Relaxed surfaces of Ta4Nb5W2 (P-1)

Miller indices refer to the conventional cell with roughly a = 2.8 Å, b = 7.2 Å, c = 9.7 Å, alpha = 92.7°, beta = 95.9°, gamma = 97.5°. A slab's termination, or an adsorbate's site, needn't be the most stable one. Unless it was free, the lattice is the bulk crystal's, which may come from another functional.

A (11-2) slab with Nb14Ta8 beyond the crystal's formula (Nb29Ta20W6), relaxed in r2SCAN:
55
Lattice="8.0397 0 0 -2.7225 10.316 0 0 0 24.3207" pbc="T T F"
Nb -0.012 2.814 7.549
Nb 0.043 0.004 7.589
Ta 2.684 0.926 7.551
Nb 5.304 1.872 7.592
Nb 2.676 3.745 7.609
Ta 5.345 4.684 7.597
Ta -0.026 5.605 7.591
Nb 2.676 6.553 7.55
Nb 5.312 7.523 7.559
Nb -0.071 8.45 7.604
Ta 2.633 9.391 7.593
Ta 3.989 0.019 9.839
Ta 1.358 1.858 9.82
Nb 6.666 3.728 9.831
Ta 3.991 5.597 9.846
Ta -1.368 6.586 9.819
Nb 1.329 7.487 9.806
Nb 3.999 8.463 9.837
Nb 6.707 0.934 9.852
W 3.984 2.806 9.861
Nb 1.308 4.688 9.884
W -1.387 9.394 9.869
Ta 5.337 7.536 12.143
Nb -0.015 8.428 12.113
W 0.009 0.009 12.165
Ta 2.643 0.963 12.167
Nb 5.354 1.872 12.16
Ta 0.025 2.78 12.154
W 2.659 3.734 12.156
Nb 5.32 4.666 12.151
Nb -0.04 5.631 12.208
Ta 2.648 6.524 12.178
Nb 2.665 9.393 12.17
Nb -1.363 9.371 14.436
Nb 4.041 0.015 14.49
W 6.723 0.938 14.46
Ta 1.309 1.885 14.5
Nb 4 2.809 14.469
Ta 6.718 3.724 14.482
W 1.332 4.665 14.452
Nb 3.986 5.596 14.484
Nb -1.384 6.572 14.515
Ta 1.313 7.474 14.502
Ta 3.994 8.462 14.475
Nb 5.403 1.871 16.729
Nb 2.625 3.739 16.732
Ta 5.352 4.668 16.728
Nb 0.016 5.609 16.717
Ta -0.029 8.454 16.73
Ta 2.639 9.375 16.723
Nb 5.309 10.314 16.711
Nb 2.679 0.929 16.771
Ta -0.017 2.817 16.769
Nb 2.673 6.536 16.762
Nb 5.308 7.506 16.771

A (11-2) slab with Nb21Ta12 beyond the crystal's formula (Nb56Ta40W14), relaxed in r2SCAN:
110
Lattice="10.6692 0 0 4.103 15.547 0 0 0 24.3207" pbc="T T F"
Nb 7.691 3.504 7.548
Nb 4.775 7.048 7.541
Nb 9.75 11.295 7.544
Ta 4.321 12.732 7.545
Nb 6.837 14.911 7.544
Nb 7.979 0.728 7.558
Ta 5.158 1.426 7.6
Ta 10.519 2.818 7.596
Nb 4.98 4.226 7.596
Ta 2.259 4.878 7.557
Nb 10.242 5.678 7.603
Ta 7.477 6.354 7.586
Nb 2.04 7.729 7.585
Nb 10.029 8.488 7.553
Ta 7.268 9.176 7.587
Nb 4.561 9.946 7.582
Ta 12.511 10.61 7.583
Nb 7.045 12.008 7.605
Nb 12.294 13.48 7.602
Ta 9.525 14.153 7.591
Nb 4.116 15.519 7.579
W 2.509 2.158 7.72
Nb 9.218 1.747 9.839
Ta 6.44 2.488 9.849
Nb 8.949 4.573 9.803
Ta 3.501 5.978 9.819
Ta 8.771 7.411 9.81
Nb 6.007 8.143 9.816
Nb 3.294 8.823 9.834
Nb 11.266 9.522 9.829
Ta 8.495 10.262 9.837
W 5.8 10.981 9.845
Ta 3.105 11.692 9.825
Nb 11.001 12.358 9.796
Ta 5.557 13.766 9.819
Ta 10.823 15.194 9.818
Nb 3.959 0.372 9.858
Nb 1.252 1.055 9.873
W 3.739 3.196 9.874
Ta 1.044 3.917 9.862
Nb 6.25 5.306 9.882
W 11.489 6.716 9.865
Nb 8.301 13.088 9.88
W 13.542 14.499 9.866
Ta 7.975 0.691 12.148
Nb 10.203 5.64 12.12
Ta 4.734 7.04 12.144
Ta 10.028 8.463 12.139
Nb 7.259 9.211 12.139
Nb 4.545 9.892 12.129
W 7.036 12.023 12.146
Nb 12.255 13.413 12.106
Nb 5.207 1.438 12.163
Nb 2.497 2.121 12.192
Nb 10.452 2.802 12.182
Ta 7.683 3.549 12.182
W 4.984 4.25 12.165
Ta 2.307 4.973 12.177
Nb 7.508 6.373 12.201
W 2.057 7.762 12.155
Nb 12.504 10.574 12.157
Ta 9.736 11.321 12.173
Ta 4.359 12.746 12.158
Nb 9.559 14.147 12.215
Ta 6.786 14.814 12.163
W 4.109 15.537 12.174
Nb 11.461 6.707 14.439
W 3.302 8.816 14.447
Nb 5.79 10.958 14.448
Nb 13.513 14.472 14.441
Ta 3.936 0.321 14.495
W 1.241 1.031 14.475
Ta 9.216 1.751 14.484
Nb 6.445 2.491 14.491
Nb 3.747 3.19 14.486
Nb 1.035 3.87 14.505
Ta 8.94 4.602 14.511
W 6.221 5.297 14.456
Ta 3.541 6.035 14.502
Nb 8.762 7.44 14.518
Ta 5.997 8.096 14.459
Ta 11.271 9.525 14.472
Nb 8.493 10.265 14.482
Nb 3.082 11.641 14.463
Ta 10.99 12.366 14.503
W 8.272 13.061 14.455
Ta 5.588 13.794 14.501
Nb 10.813 15.202 14.525
W 4.533 9.854 16.601
Nb 10.666 0.005 16.716
Ta 5.2 1.403 16.738
Nb 2.48 2.067 16.739
Ta 10.442 2.836 16.734
Nb 5.001 4.284 16.736
Ta 10.234 5.658 16.735
Nb 7.469 6.335 16.718
Nb 2.062 7.787 16.724
Ta 7.192 9.195 16.725
Ta 12.553 10.586 16.721
Nb 7.029 12.041 16.741
Ta 12.289 13.407 16.73
Nb 9.52 14.08 16.719
Nb 7.961 0.718 16.777
Nb 7.682 3.525 16.767
Nb 2.267 4.965 16.78
Ta 4.782 7.134 16.764
Nb 10.019 8.509 16.772
Nb 9.732 11.284 16.763
Nb 4.308 12.649 16.777
Ta 6.823 14.827 16.776

A (11-2) slab with Nb10Ta12 beyond the crystal's formula (Nb25Ta24W6), relaxed in r2SCAN:
55
Lattice="8.0397 0 0 -2.7225 10.316 0 0 0 24.3207" pbc="T T F"
Ta 2.682 0.929 7.539
Nb -0.004 2.814 7.546
Nb 2.659 6.56 7.545
Ta 5.311 1.882 7.635
Nb 2.69 3.74 7.605
Ta 5.35 4.694 7.588
Ta -0.023 5.602 7.586
Nb 5.291 7.515 7.55
Ta -0.079 8.446 7.645
Ta 2.636 9.389 7.584
Nb -2.675 10.313 7.578
Ta 3.989 0.02 9.823
Ta 1.36 1.859 9.818
Nb 6.667 3.729 9.823
Ta 3.99 5.599 9.844
Ta -1.366 6.589 9.809
Nb 1.333 7.486 9.819
Nb 3.995 8.461 9.838
Nb 6.712 0.931 9.858
W 3.986 2.807 9.865
Nb 1.309 4.687 9.884
W -1.39 9.393 9.87
Nb 5.325 4.665 12.149
Ta 5.339 7.538 12.139
Nb -0.013 8.431 12.115
W 0.009 0.009 12.165
Ta 2.646 0.963 12.165
Nb 5.354 1.872 12.16
Ta 0.021 2.78 12.156
W 2.659 3.734 12.156
Nb -0.043 5.628 12.206
Ta 2.646 6.521 12.182
Nb 2.659 9.394 12.172
Nb -1.364 9.372 14.437
Nb 4.04 0.015 14.498
W 6.721 0.936 14.456
Ta 1.307 1.884 14.502
Nb 3.995 2.812 14.462
Ta 6.718 3.724 14.497
W 1.335 4.666 14.45
Nb 3.989 5.598 14.482
Nb -1.388 6.573 14.502
Ta 1.311 7.47 14.512
Ta 3.994 8.46 14.477
Nb 8.017 0.003 16.716
Ta 5.397 1.861 16.686
Nb 2.62 3.746 16.743
Ta 5.348 4.671 16.737
Ta 0.024 5.613 16.676
Ta -0.032 8.457 16.735
Ta 2.634 9.365 16.732
Nb 2.671 0.93 16.775
Ta -0.015 2.815 16.781
Nb 2.694 6.544 16.77
Nb 5.326 7.499 16.775

A (11-2) slab with Nb15Ta18 beyond the crystal's formula (Nb50Ta46W14), relaxed in r2SCAN:
110
Lattice="10.6692 0 0 4.103 15.547 0 0 0 24.3207" pbc="T T F"
Nb 7.706 3.517 7.545
Ta 2.27 4.868 7.549
Nb 4.774 7.045 7.536
Nb 10.033 8.505 7.543
Nb 9.762 11.315 7.54
Ta 4.326 12.729 7.532
Nb 6.831 14.906 7.544
Nb 7.971 0.757 7.55
Ta 5.151 1.433 7.597
Ta 10.533 2.809 7.591
Nb 4.985 4.229 7.594
Ta 10.253 5.68 7.646
Ta 7.482 6.353 7.578
Nb 12.702 7.728 7.577
Ta 7.283 9.17 7.578
Ta 4.569 9.937 7.623
Ta 12.505 10.61 7.575
Nb 7.041 11.989 7.599
Ta 12.29 13.489 7.643
Ta 9.513 14.162 7.585
Nb 4.099 15.504 7.571
W 2.512 2.151 7.719
Nb 9.22 1.749 9.839
Ta 6.439 2.491 9.847
Nb 8.95 4.568 9.815
Ta 3.503 5.976 9.818
Ta 8.777 7.406 9.798
Nb 6.009 8.143 9.808
Nb 3.29 8.82 9.841
Nb 11.265 9.526 9.829
Ta 8.499 10.262 9.836
W 5.803 10.978 9.85
Ta 3.105 11.694 9.81
Nb 10.997 12.359 9.808
Ta 5.557 13.763 9.819
Ta 10.824 15.196 9.806
Nb 3.959 0.371 9.858
Nb 1.253 1.052 9.872
W 3.74 3.195 9.874
Ta 1.047 3.917 9.857
Nb 6.252 5.306 9.881
W 11.492 6.717 9.869
Nb 8.299 13.089 9.88
W 13.543 14.502 9.867
Ta 7.976 0.689 12.144
Nb 10.204 5.638 12.126
Ta 4.734 7.042 12.144
Ta 10.029 8.463 12.133
Nb 7.256 9.208 12.137
Nb 4.544 9.892 12.13
W 7.036 12.023 12.148
Nb 12.256 13.411 12.105
Nb 5.207 1.435 12.164
Nb 2.497 2.121 12.19
Nb 10.454 2.805 12.184
Ta 7.682 3.55 12.188
W 4.984 4.251 12.165
Ta 2.308 4.97 12.177
Nb 7.507 6.375 12.195
W 2.058 7.762 12.156
Nb 12.504 10.578 12.157
Ta 9.735 11.323 12.177
Ta 4.358 12.743 12.156
Nb 9.558 14.149 12.215
Ta 6.787 14.817 12.165
W 4.109 15.537 12.173
Nb 11.458 6.706 14.44
W 3.301 8.817 14.446
Nb 5.789 10.961 14.448
Nb 13.515 14.471 14.441
Ta 3.937 0.319 14.511
W 1.239 1.035 14.471
Ta 9.212 1.751 14.485
Nb 6.446 2.487 14.491
Nb 3.752 3.192 14.48
Nb 1.033 3.87 14.513
Ta 8.933 4.607 14.523
W 6.218 5.295 14.452
Ta 3.538 6.036 14.503
Nb 8.761 7.445 14.506
Ta 5.995 8.095 14.464
Ta 11.272 9.521 14.474
Nb 8.491 10.263 14.482
Nb 3.083 11.642 14.463
Ta 10.99 12.364 14.515
W 8.271 13.058 14.453
Ta 5.587 13.797 14.502
Nb 10.817 15.201 14.513
W 4.53 9.862 16.602
Nb 10.67 0.024 16.722
Ta 5.206 1.403 16.746
Ta 2.472 2.075 16.697
Ta 10.428 2.843 16.742
Nb 5.009 4.285 16.743
Ta 10.229 5.659 16.743
Ta 7.457 6.333 16.674
Nb 2.057 7.783 16.727
Ta 7.178 9.203 16.73
Ta 12.559 10.579 16.723
Ta 12.301 13.398 16.735
Ta 9.524 14.071 16.678
Nb 7.948 0.698 16.781
Nb 7.678 3.508 16.777
Nb 2.268 4.968 16.785
Ta 4.771 7.144 16.771
Nb 10.005 8.496 16.776
Nb 9.74 11.256 16.77
Nb 7.046 12.055 16.75
Nb 4.314 12.654 16.777
Ta 6.819 14.831 16.788

A (11-2) slab with Nb7Ta4 beyond the crystal's formula (Nb27Ta20W8), relaxed in r2SCAN:
55
Lattice="8.0397 0 0 -2.7225 10.316 0 0 0 24.3207" pbc="T T F"
Ta 2.733 0.941 7.55
Nb -0.069 2.805 7.542
Nb 2.681 6.534 7.547
Nb 0.029 0.016 7.581
Nb 2.677 3.739 7.595
Ta 5.347 4.625 7.59
Ta -0.027 5.597 7.59
Nb 5.302 7.537 7.556
Nb -0.083 8.451 7.604
Ta 2.626 9.45 7.588
W 5.307 1.873 7.71
Ta 3.978 0.009 9.848
Ta 1.359 1.86 9.817
Nb 6.677 3.735 9.843
Ta 3.989 5.59 9.839
Ta -1.371 6.59 9.812
Nb 1.328 7.481 9.793
Nb 3.997 8.467 9.829
Nb 6.7 0.94 9.857
W 3.993 2.799 9.859
Nb 1.313 4.686 9.878
W -1.394 9.395 9.864
Ta 5.336 7.536 12.144
Nb -0.018 8.426 12.114
W 0.009 0.007 12.164
Ta 2.642 0.961 12.167
Nb 5.354 1.872 12.16
Ta 0.025 2.782 12.154
W 2.658 3.736 12.157
Nb 5.32 4.671 12.152
Nb -0.037 5.633 12.207
Ta 2.648 6.523 12.177
Nb 2.665 9.388 12.169
Nb -1.369 9.373 14.442
Nb 4.03 0.008 14.478
W 6.714 0.944 14.461
Ta 1.308 1.883 14.504
Nb 4.007 2.803 14.464
Ta 6.729 3.734 14.473
W 1.338 4.664 14.457
Nb 3.987 5.593 14.491
Nb -1.383 6.579 14.528
Ta 1.316 7.469 14.509
Ta 3.996 8.47 14.482
W 5.4 1.87 16.611
Nb 8.03 0.005 16.725
Nb 2.638 3.727 16.74
Ta 5.358 4.609 16.732
Nb 0.028 5.608 16.717
Ta -0.028 8.462 16.731
Ta 2.638 9.435 16.731
Nb 2.736 0.938 16.779
Ta -0.065 2.802 16.771
Nb 2.682 6.523 16.765
Nb 5.304 7.526 16.774

A (11-2) slab with Nb18W4 beyond the crystal's formula (Nb33Ta12W10), relaxed in r2SCAN:
55
Lattice="8.0397 0 0 -2.7225 10.316 0 0 0 24.3207" pbc="T T F"
Nb 2.706 0.901 7.533
Nb -0.063 2.782 7.55
Nb 0.03 0.002 7.579
Nb 2.702 3.735 7.61
Nb 5.347 4.618 7.561
Nb -0.047 5.662 7.557
Nb 2.626 6.568 7.557
Nb 5.357 7.553 7.566
Nb 2.601 9.414 7.558
W 5.307 1.86 7.728
W -0.071 8.465 7.743
Ta 3.988 0.016 9.846
Ta 1.359 1.854 9.809
Nb 6.668 3.727 9.826
Ta 3.989 5.593 9.821
Ta -1.372 6.583 9.822
Nb 1.319 7.491 9.824
Nb 3.994 8.467 9.826
Nb 6.707 0.935 9.861
W 3.99 2.8 9.862
Nb 1.31 4.689 9.854
W -1.387 9.388 9.877
W 2.657 3.737 12.147
Nb 5.316 4.669 12.143
Ta 5.334 7.537 12.145
Nb -0.018 8.434 12.137
W 0.011 0.006 12.173
Ta 2.64 0.962 12.17
Nb 5.354 1.872 12.16
Ta 0.028 2.781 12.151
Nb -0.037 5.626 12.184
Ta 2.651 6.522 12.176
Nb 2.669 9.39 12.178
W 1.332 4.671 14.443
Nb 4.039 0.016 14.495
W 6.717 0.943 14.459
Ta 1.309 1.889 14.512
Nb 4 2.808 14.46
Ta 6.719 3.727 14.474
Nb 3.99 5.592 14.495
Nb -1.374 6.568 14.496
Ta 1.317 7.477 14.499
Ta 3.996 8.467 14.5
Nb -1.365 9.37 14.467
W 5.4 1.884 16.593
W 0.016 5.594 16.578
Nb 8.005 0.008 16.71
Nb 2.638 3.741 16.741
Nb 2.731 0.961 16.771
Nb -0.039 2.842 16.788
Nb 5.384 4.645 16.762
Nb 2.627 6.506 16.755
Nb 5.358 7.491 16.764
Nb -0.008 8.397 16.764
Nb 2.637 9.442 16.76

A (11-2) slab with Nb16Ta2W4 beyond the crystal's formula (Nb31Ta14W10), relaxed in r2SCAN:
55
Lattice="8.0397 0 0 -2.7225 10.316 0 0 0 24.3207" pbc="T T F"
Nb 2.729 0.888 7.528
Nb 2.625 6.553 7.545
Nb 0.034 0.006 7.574
Nb -0.063 2.783 7.55
Nb 2.698 3.732 7.612
Nb 5.346 4.622 7.563
Nb -0.049 5.662 7.558
Nb 5.339 7.566 7.564
Ta 2.598 9.414 7.589
W 5.315 1.861 7.72
W -0.07 8.46 7.74
Ta 1.361 1.852 9.805
Nb 6.67 3.727 9.825
Ta 3.987 5.59 9.819
Ta -1.373 6.583 9.819
Nb 1.32 7.491 9.819
Nb 3.997 8.465 9.833
Ta 3.985 0.017 9.857
Nb 6.708 0.932 9.856
W 3.992 2.8 9.86
Nb 1.309 4.689 9.855
W -1.386 9.388 9.877
Ta 0.029 2.778 12.147
W 2.656 3.736 12.147
Nb 5.316 4.67 12.14
Ta 5.335 7.538 12.146
Nb -0.019 8.432 12.138
W 0.011 0.007 12.174
Ta 2.638 0.965 12.173
Nb 5.354 1.872 12.16
Nb -0.036 5.627 12.183
Ta 2.649 6.522 12.175
Nb 2.668 9.389 12.181
W 1.331 4.672 14.444
Nb 4.037 0.017 14.495
W 6.715 0.944 14.461
Ta 1.306 1.891 14.516
Nb 3.999 2.811 14.465
Ta 6.722 3.726 14.464
Nb 3.988 5.595 14.488
Nb -1.375 6.568 14.501
Ta 1.318 7.476 14.502
Ta 3.998 8.469 14.502
Nb -1.364 9.371 14.465
W 5.392 1.882 16.601
W 0.015 5.599 16.581
Nb 8.009 0.011 16.708
Nb 2.633 3.737 16.747
Ta 5.386 4.645 16.732
Nb 2.731 0.96 16.77
Nb -0.062 2.856 16.793
Nb 2.646 6.493 16.757
Nb 5.36 7.506 16.776
Nb -0.006 8.397 16.763
Nb 2.639 9.437 16.758

A (11-2) slab with Nb9W2 beyond the crystal's formula (Nb29Ta16W10), relaxed in r2SCAN:
55
Lattice="8.0397 0 0 -2.7225 10.316 0 0 0 24.3207" pbc="T T F"
Nb -0.045 2.767 7.547
Nb 2.625 6.553 7.548
Nb 0.027 0.002 7.568
Ta 2.733 0.889 7.552
Nb 2.701 3.74 7.602
Nb 5.347 4.623 7.565
Nb -0.048 5.658 7.56
Nb 5.335 7.565 7.565
Ta 2.574 9.428 7.584
W 5.315 1.863 7.714
W -0.077 8.459 7.732
Ta 1.358 1.854 9.812
Nb 6.672 3.727 9.822
Ta 3.988 5.59 9.822
Ta -1.374 6.585 9.818
Nb 1.319 7.491 9.819
Nb 3.995 8.466 9.829
Ta 3.99 0.015 9.867
Nb 6.706 0.932 9.856
W 3.991 2.798 9.856
Nb 1.309 4.689 9.855
W -1.385 9.39 9.872
Ta 0.027 2.78 12.146
W 2.656 3.737 12.147
Nb 5.313 4.67 12.138
Ta 5.335 7.538 12.145
Nb -0.018 8.432 12.138
W 0.011 0.007 12.174
Ta 2.64 0.964 12.175
Nb 5.354 1.872 12.16
Nb -0.037 5.627 12.183
Ta 2.649 6.521 12.175
Nb 2.672 9.389 12.183
W 1.33 4.669 14.448
Nb 4.036 0.017 14.499
W 6.716 0.945 14.465
Ta 1.31 1.889 14.509
Nb 4.001 2.811 14.464
Ta 6.717 3.728 14.454
Nb 3.99 5.593 14.492
Nb -1.374 6.568 14.502
Ta 1.319 7.474 14.502
Ta 3.997 8.469 14.499
Nb -1.364 9.37 14.466
W 5.392 1.88 16.607
W 0.022 5.6 16.589
Nb 8.006 0.003 16.719
Ta 5.411 4.632 16.737
Nb 2.712 0.976 16.774
Ta -0.065 2.854 16.768
Nb 2.64 3.741 16.753
Nb 2.649 6.494 16.756
Nb 5.36 7.507 16.773
Nb -0.007 8.401 16.761
Nb 2.637 9.436 16.755

A (11-2) slab with Nb5Ta6 beyond the crystal's formula (Nb25Ta22W8), relaxed in r2SCAN:
55
Lattice="8.0397 0 0 -2.7225 10.316 0 0 0 24.3207" pbc="T T F"
Ta 2.749 0.955 7.542
Nb -0.064 2.8 7.541
Nb 2.66 6.542 7.544
Nb 5.28 7.529 7.549
Nb 0.051 0.003 7.573
Nb 2.677 3.746 7.594
Ta 5.344 4.623 7.589
Ta -0.03 5.59 7.584
Ta -0.09 8.456 7.646
Ta 2.632 9.461 7.584
W 5.316 1.879 7.709
Ta 3.978 0.009 9.843
Ta 1.362 1.862 9.816
Nb 6.677 3.736 9.842
Ta 3.986 5.589 9.837
Ta -1.371 6.595 9.799
Nb 1.331 7.479 9.804
Nb 3.994 8.468 9.828
Nb 6.703 0.941 9.856
W 3.996 2.801 9.861
Nb 1.312 4.685 9.879
W -1.396 9.398 9.867
Ta 5.336 7.538 12.139
Nb -0.017 8.426 12.116
W 0.008 0.009 12.163
Ta 2.644 0.963 12.167
Nb 5.354 1.872 12.16
Ta 0.023 2.78 12.153
W 2.659 3.735 12.157
Nb 5.322 4.671 12.151
Nb -0.038 5.633 12.204
Ta 2.648 6.521 12.182
Nb 2.662 9.388 12.17
Nb -1.367 9.374 14.442
Nb 4.03 0.007 14.478
W 6.711 0.943 14.46
Ta 1.305 1.881 14.505
Nb 4.004 2.802 14.465
Ta 6.729 3.734 14.478
W 1.34 4.661 14.454
Nb 3.99 5.591 14.493
Nb -1.386 6.58 14.517
Ta 1.316 7.464 14.522
Ta 3.998 8.47 14.483
W 5.391 1.864 16.612
Nb 2.617 3.74 16.748
Ta 5.353 4.598 16.737
Ta 0.034 5.603 16.675
Ta -0.025 8.469 16.737
Ta 2.641 9.436 16.732
Nb 5.307 10.313 16.727
Nb 2.732 0.943 16.78
Ta -0.081 2.789 16.779
Nb 2.705 6.53 16.772
Nb 5.324 7.517 16.776

A (11-2) slab with Nb7Ta4 beyond the crystal's formula (Nb52Ta40W18), relaxed in r2SCAN:
110
Lattice="10.6692 0 0 4.103 15.547 0 0 0 24.3207" pbc="T T F"
Nb 7.702 3.53 7.536
Nb 4.773 7.126 7.535
Nb 10.029 8.426 7.549
Nb 9.72 11.294 7.54
Ta 4.315 12.66 7.545
Nb 6.828 14.906 7.539
Nb 7.994 0.74 7.556
Ta 5.163 1.435 7.59
Ta 10.52 2.884 7.586
Nb 4.992 4.238 7.594
Ta 2.221 4.909 7.557
Ta 7.541 6.356 7.583
Nb 12.707 7.739 7.569
Ta 7.208 9.188 7.585
Ta 12.555 10.585 7.587
Nb 7.038 12.002 7.591
Nb 12.294 13.473 7.604
Ta 9.52 14.147 7.586
Nb 4.116 15.519 7.583
W 2.509 2.173 7.712
W 10.249 5.68 7.724
W 4.553 9.93 7.706
Nb 3.959 0.368 9.841
Nb 9.222 1.75 9.83
Ta 6.441 2.493 9.839
Nb 8.958 4.582 9.814
Ta 3.501 5.99 9.814
Ta 8.766 7.423 9.824
Nb 6.005 8.136 9.832
Nb 11.263 9.517 9.826
Ta 8.485 10.266 9.833
Ta 3.092 11.695 9.843
Nb 10.992 12.355 9.787
Ta 5.553 13.761 9.812
Ta 10.829 15.194 9.808
Nb 1.251 1.056 9.857
W 3.744 3.204 9.857
Ta 1.055 3.914 9.87
Nb 6.252 5.308 9.87
W 11.482 6.714 9.871
Nb 3.294 8.827 9.853
W 5.788 10.97 9.853
Nb 8.297 13.082 9.875
W 13.543 14.497 9.86
Ta 7.976 0.687 12.147
Nb 5.211 1.434 12.149
Nb 10.209 5.644 12.134
Ta 4.731 7.042 12.147
Ta 10.029 8.468 12.144
Nb 7.258 9.215 12.144
Nb 12.254 13.415 12.113
Nb 2.5 2.116 12.168
Nb 10.453 2.798 12.177
Ta 7.681 3.545 12.177
W 4.985 4.249 12.151
Ta 2.311 4.971 12.174
Nb 7.502 6.369 12.186
W 2.057 7.764 12.17
Nb 4.542 9.896 12.153
Nb 12.499 10.578 12.171
Ta 9.735 11.326 12.174
W 7.036 12.026 12.154
Ta 4.358 12.748 12.165
Nb 9.56 14.145 12.207
Ta 6.786 14.811 12.156
W 4.109 15.534 12.166
W 6.229 5.299 14.45
Nb 13.517 14.477 14.446
Ta 3.95 0.317 14.478
W 1.254 1.043 14.468
Ta 9.226 1.747 14.488
Nb 6.447 2.495 14.495
Nb 3.747 3.186 14.467
Nb 1.037 3.877 14.489
Ta 8.945 4.59 14.497
Ta 3.541 6.023 14.507
Nb 11.459 6.705 14.451
Nb 8.753 7.43 14.506
Ta 5.987 8.099 14.451
W 3.298 8.809 14.464
Ta 11.27 9.52 14.482
Nb 8.489 10.263 14.491
Nb 5.79 10.957 14.464
Nb 3.083 11.644 14.48
Ta 10.985 12.366 14.513
W 8.271 13.062 14.461
Ta 5.591 13.799 14.509
Nb 10.822 15.205 14.534
W 2.489 2.083 16.615
W 7.462 6.333 16.597
W 4.533 9.839 16.609
Nb 0.004 0.01 16.73
Ta 5.156 1.427 16.734
Ta 10.503 2.825 16.735
Ta 10.17 5.657 16.738
Nb 12.719 7.775 16.726
Ta 7.191 9.129 16.735
Ta 12.548 10.578 16.73
Nb 7.028 12.041 16.737
Ta 12.294 13.413 16.734
Nb 9.519 14.087 16.717
Nb 7.991 0.719 16.781
Nb 7.682 3.586 16.772
Nb 5.004 4.274 16.752
Nb 2.269 4.886 16.785
Ta 4.82 7.103 16.764
Nb 10.009 8.483 16.784
Nb 9.717 11.273 16.764
Nb 4.317 12.654 16.782
Ta 6.83 14.9 16.775

A (11-2) slab with Nb7Ta2W2 beyond the crystal's formula (Nb27Ta18W10), relaxed in r2SCAN:
55
Lattice="8.0397 0 0 -2.7225 10.316 0 0 0 24.3207" pbc="T T F"
Nb -0.069 2.788 7.544
Nb 2.645 6.532 7.542
Nb 0.031 0.005 7.571
Ta 2.734 0.887 7.552
Nb 2.687 3.736 7.598
Ta 5.351 4.634 7.592
Nb -0.037 5.666 7.551
Nb 5.34 7.561 7.555
Ta 2.578 9.423 7.586
W 5.314 1.869 7.709
W -0.071 8.46 7.732
Ta 1.355 1.854 9.809
Nb 6.676 3.727 9.834
Ta 3.984 5.59 9.831
Ta -1.374 6.581 9.812
Nb 1.323 7.491 9.817
Nb 3.997 8.464 9.826
Ta 3.99 0.017 9.864
Nb 6.706 0.933 9.853
W 3.992 2.801 9.851
Nb 1.309 4.69 9.859
W -1.383 9.389 9.87
Ta 0.028 2.778 12.149
W 2.657 3.735 12.149
Nb 5.315 4.669 12.142
Ta 5.337 7.537 12.141
Nb -0.02 8.431 12.137
W 0.01 0.008 12.172
Ta 2.639 0.965 12.171
Nb 5.354 1.872 12.16
Nb -0.035 5.628 12.184
Ta 2.648 6.522 12.179
Nb 2.67 9.39 12.178
Nb 4.031 0.016 14.487
W 6.715 0.942 14.47
Ta 1.312 1.889 14.512
Nb 4.001 2.81 14.468
Ta 6.717 3.726 14.456
W 1.328 4.67 14.451
Nb 3.988 5.595 14.494
Nb -1.378 6.568 14.504
Ta 1.319 7.478 14.509
Ta 4.001 8.469 14.489
Nb -1.364 9.369 14.461
W 5.393 1.875 16.611
W 0.016 5.599 16.589
Nb 8.02 0.008 16.723
Nb 2.636 3.738 16.749
Ta 5.407 4.636 16.734
Ta 2.633 9.425 16.729
Nb 2.736 0.955 16.777
Ta -0.066 2.856 16.768
Nb 2.645 6.498 16.766
Nb 5.34 7.527 16.778
Nb -0.018 8.394 16.77
